Relaxed structures: Rh(111) on CaCO3(10−14) (calcite structure)

The metal film is strained to fit the substrate, and the learned potential PET-MAD placed it. DFT then relaxed the substrate's upper half and the film's two nearest planes, with the rest of the film rigid.

The substrate's slab alone (12 C, 12 Ca and 36 O atoms), relaxed in r2SCAN+rVV10:
60
Lattice="-9.4627 0 0 -4.1921 -8.4835 0 0 0 27.2713" pbc="T T F"
O -9.842 -8.112 5.501
O -5.586 -7.35 5.5
O -3.015 -3.87 5.501
O -8.222 -3.108 5.5
O -10.842 -5.281 6.095
O -6.123 -5.259 6.097
O -8.759 -1.017 6.097
O -4.014 -1.039 6.095
C -8.808 -8.376 6.18
C -5.363 -6.307 6.181
C -11.444 -4.134 6.18
C -7.999 -2.065 6.181
Ca -11.877 -7.395 6.257
Ca -8.478 -5.25 6.256
Ca -5.049 -3.153 6.257
Ca -1.651 -1.008 6.256
O -8.304 -7.477 6.979
O -4.334 -6.256 6.98
O -10.939 -3.235 6.979
O -6.969 -2.014 6.98
O -8.472 -4.506 8.45
O -1.645 -0.264 8.45
O -11.208 -7.721 8.451
O -4.381 -3.479 8.451
Ca -7.845 -7.813 9.227
C -10.869 -6.753 9.227
O -11.548 -5.661 9.227
O -6.777 -5.724 9.227
Ca -4.431 -5.692 9.227
C -7.456 -4.632 9.227
Ca -10.48 -3.572 9.227
C -4.042 -2.511 9.227
O -9.412 -1.483 9.227
Ca -7.066 -1.451 9.227
O -4.721 -1.419 9.227
C -0.628 -0.39 9.227
O -4.483 -7.907 10.007
O -9.854 -6.882 10.006
O -7.117 -3.663 10.002
O -3.022 -2.634 10.002
O -7.4 -8.143 11.484
O -4.527 -5.059 11.47
O -9.984 -3.915 11.465
O -7.164 -0.947 11.483
Ca -13.262 -8.248 12.201
Ca -9.855 -6.135 12.202
Ca -6.469 -3.973 12.198
Ca -3.017 -1.889 12.198
C -6.882 -7.24 12.27
O -12.22 -6.136 12.302
C -3.485 -5.061 12.253
C -9.515 -3.016 12.285
C -6.149 -0.852 12.299
O -7.487 -6.097 12.364
O -10.123 -1.871 12.351
O -5.362 -1.878 12.411
O -5.834 -7.499 12.928
O -3.207 -4.042 12.948
O -10.165 -8.274 12.967
O -8.503 -3.274 12.998

The substrate's slab alone (12 C, 12 Ca and 36 O atoms), relaxed in r2SCAN+rVV10:
60
Lattice="-9.4627 0 0 -4.1921 -8.4835 0 0 0 27.2713" pbc="T T F"
O -9.842 -8.112 5.501
O -5.586 -7.35 5.5
O -3.015 -3.87 5.501
O -8.222 -3.108 5.5
O -10.842 -5.281 6.095
O -6.123 -5.259 6.097
O -8.759 -1.017 6.097
O -4.014 -1.039 6.095
C -8.808 -8.376 6.18
C -5.363 -6.307 6.181
C -11.444 -4.134 6.18
C -7.999 -2.065 6.181
Ca -11.877 -7.395 6.257
Ca -8.478 -5.25 6.256
Ca -5.049 -3.153 6.257
Ca -1.651 -1.008 6.256
O -8.304 -7.477 6.979
O -4.334 -6.256 6.98
O -10.939 -3.235 6.979
O -6.969 -2.014 6.98
O -8.472 -4.506 8.45
O -1.645 -0.264 8.45
O -11.208 -7.721 8.451
O -4.381 -3.479 8.451
Ca -7.845 -7.813 9.227
C -10.869 -6.753 9.227
O -11.548 -5.661 9.227
O -6.777 -5.724 9.227
Ca -4.431 -5.692 9.227
C -7.456 -4.632 9.227
Ca -10.48 -3.572 9.227
C -4.042 -2.511 9.227
O -9.412 -1.483 9.227
Ca -7.066 -1.451 9.227
O -4.721 -1.419 9.227
C -0.628 -0.39 9.227
O -4.482 -7.907 10.005
O -9.852 -6.879 10.004
O -7.118 -3.665 10.005
O -3.024 -2.637 10.004
O -7.368 -8.16 11.468
O -4.519 -5.125 11.474
O -10.003 -3.918 11.468
O -7.155 -0.883 11.474
Ca -13.278 -8.242 12.196
Ca -9.845 -6.143 12.198
Ca -6.451 -4.001 12.196
Ca -3.017 -1.901 12.198
C -6.875 -7.261 12.274
C -3.489 -5.085 12.272
C -9.511 -3.02 12.274
C -6.124 -0.843 12.272
O -12.199 -6.141 12.351
O -7.482 -6.115 12.355
O -10.117 -1.873 12.355
O -5.372 -1.9 12.351
O -10.08 -8.289 12.955
O -5.848 -7.523 12.965
O -3.252 -4.047 12.955
O -8.484 -3.281 12.965

The strained film alone (52 Rh atoms), relaxed in r2SCAN+rVV10:
52
Lattice="-9.4627 0 0 -4.1921 -8.4835 0 0 0 27.2713" pbc="T T F"
Rh -5.598 -7.981 15.273
Rh -12.554 -7.328 15.273
Rh -10.048 -6.676 15.273
Rh -7.542 -6.023 15.273
Rh -5.036 -5.371 15.273
Rh -2.53 -4.718 15.273
Rh -9.486 -4.065 15.273
Rh -6.98 -3.413 15.273
Rh -4.474 -2.76 15.273
Rh -1.968 -2.108 15.273
Rh -8.924 -1.455 15.273
Rh -6.418 -0.803 15.273
Rh -3.912 -0.15 15.273
Rh -9.574 -8.15 17.436
Rh -7.068 -7.497 17.436
Rh -4.562 -6.845 17.436
Rh -11.518 -6.192 17.436
Rh -9.012 -5.539 17.436
Rh -6.506 -4.887 17.436
Rh -4 -4.234 17.436
Rh -10.956 -3.582 17.436
Rh -8.45 -2.929 17.436
Rh -5.944 -2.277 17.436
Rh -3.438 -1.624 17.436
Rh -0.932 -0.971 17.436
Rh -7.888 -0.319 17.436
Rh -13.548 -8.321 19.593
Rh -11.042 -7.668 19.593
Rh -8.536 -7.016 19.593
Rh -6.03 -6.363 19.593
Rh -3.523 -5.711 19.593
Rh -10.48 -5.058 19.593
Rh -7.974 -4.405 19.593
Rh -5.468 -3.753 19.593
Rh -2.961 -3.1 19.593
Rh -9.918 -2.448 19.593
Rh -7.412 -1.795 19.593
Rh -4.906 -1.143 19.593
Rh -2.399 -0.49 19.593
Rh -5.569 -7.886 21.781
Rh -12.525 -7.233 21.781
Rh -10.019 -6.581 21.781
Rh -7.513 -5.928 21.781
Rh -5.007 -5.276 21.781
Rh -2.501 -4.623 21.781
Rh -9.457 -3.97 21.781
Rh -6.951 -3.318 21.781
Rh -4.445 -2.665 21.781
Rh -1.939 -2.013 21.781
Rh -8.895 -1.36 21.781
Rh -6.389 -0.708 21.781
Rh -3.883 -0.055 21.781
